Relaxed surfaces of PdAg3 (Cmmm)

Miller indices refer to the conventional cell with roughly a = 8.1 Å, b = 5.7 Å, c = 2.9 Å. A slab's termination, or an adsorbate's site, needn't be the most stable one. Unless it was free, the lattice is the bulk crystal's, which may come from another functional.

A (201) slab with O added as an adsorbate (Ag12OPd4), relaxed in RPBE with the first 8 atoms held:
17
Lattice="5.8338 0 0 -2.8624 5.0833 0 0 0 21.6014" pbc="T T F"
Ag 1.367 0.92 5.945
Ag 2.84 3.441 5.945
Ag -0.078 3.456 5.908
Pd 4.267 0.916 6.096
Ag -1.561 4.323 8.331
Ag -0.112 1.784 8.368
Pd 2.784 1.783 8.362
Ag 1.362 4.306 8.368
Ag 2.717 0.121 10.741
Ag 4.199 2.657 10.741
Ag 5.639 0.114 10.765
Pd 1.297 2.652 10.791
Ag 4.122 1.001 13.148
Pd -0.185 3.518 13.067
Ag 1.192 1.075 13.199
Ag 2.62 3.517 13.199
O -1.522 4.299 14.331

A (201) slab with O added as an adsorbate (Ag12OPd4), relaxed in RPBE with the first 8 atoms held:
17
Lattice="5.8338 0 0 -2.8624 5.0833 0 0 0 21.6014" pbc="T T F"
Ag 1.367 0.92 5.945
Ag 2.84 3.441 5.945
Ag -0.078 3.456 5.908
Pd 4.267 0.916 6.096
Ag -1.561 4.323 8.331
Ag -0.112 1.784 8.368
Pd 2.784 1.783 8.362
Ag 1.362 4.306 8.368
Ag 2.745 0.138 10.74
Pd 1.312 2.687 10.746
Ag 4.213 2.661 10.741
Ag 5.641 0.11 10.786
Ag 1.241 0.984 13.121
Pd -0.135 3.537 13.074
Ag 2.674 3.499 13.222
Ag 4.137 0.87 13.256
O -1.43 2.734 14.352

A (201) slab with O added as an adsorbate (Ag12OPd4), relaxed in RPBE with the first 8 atoms held:
17
Lattice="5.8338 0 0 -2.8624 5.0833 0 0 0 21.6014" pbc="T T F"
Ag 1.367 0.92 5.945
Ag 2.84 3.441 5.945
Ag -0.078 3.456 5.908
Pd 4.267 0.916 6.096
Ag -1.561 4.323 8.331
Ag -0.112 1.784 8.368
Pd 2.784 1.783 8.362
Ag 1.362 4.306 8.368
Ag 2.724 0.121 10.742
Pd 1.298 2.652 10.727
Ag 4.202 2.651 10.742
Ag 5.674 0.093 10.797
Pd -0.158 3.502 13.074
Ag 1.335 0.885 13.227
Ag 4.228 0.939 13.166
Ag 2.855 3.486 13.227
O 1.121 2.755 14.388

A (201) slab with OH added as an adsorbate (Ag12HOPd4), relaxed in RPBE with the first 8 atoms held:
18
Lattice="5.8338 0 0 -2.8624 5.0833 0 0 0 21.6014" pbc="T T F"
Ag 1.367 0.92 5.945
Ag 2.84 3.441 5.945
Ag -0.078 3.456 5.908
Pd 4.267 0.916 6.096
Ag -1.561 4.323 8.331
Ag -0.112 1.784 8.368
Pd 2.784 1.783 8.362
Ag 1.362 4.306 8.368
Ag 2.704 0.133 10.732
Ag 4.182 2.662 10.732
Ag 5.637 0.115 10.775
Pd 1.272 2.666 10.806
Ag 4.151 0.983 13.118
Pd -0.19 3.521 13.063
Ag 1.228 1.064 13.183
Ag 2.646 3.491 13.183
O -1.536 4.305 14.65
H -1.216 4.111 15.546

A (201) slab with OH added as an adsorbate (Ag12HOPd4), relaxed in RPBE with the first 8 atoms held:
18
Lattice="5.8338 0 0 -2.8624 5.0833 0 0 0 21.6014" pbc="T T F"
Ag 1.367 0.92 5.945
Ag 2.84 3.441 5.945
Ag -0.078 3.456 5.908
Pd 4.267 0.916 6.096
Ag -1.561 4.323 8.331
Ag -0.112 1.784 8.368
Pd 2.784 1.783 8.362
Ag 1.362 4.306 8.368
Ag 2.713 0.126 10.749
Ag 4.189 2.656 10.733
Ag 5.637 0.119 10.768
Pd 1.253 2.638 10.791
Ag 4.198 1.021 13.147
Pd -0.17 3.539 13.096
Ag 2.705 3.522 13.107
Ag 1.241 1.047 13.227
O -0.771 4.677 14.843
H -1.456 4.219 15.358
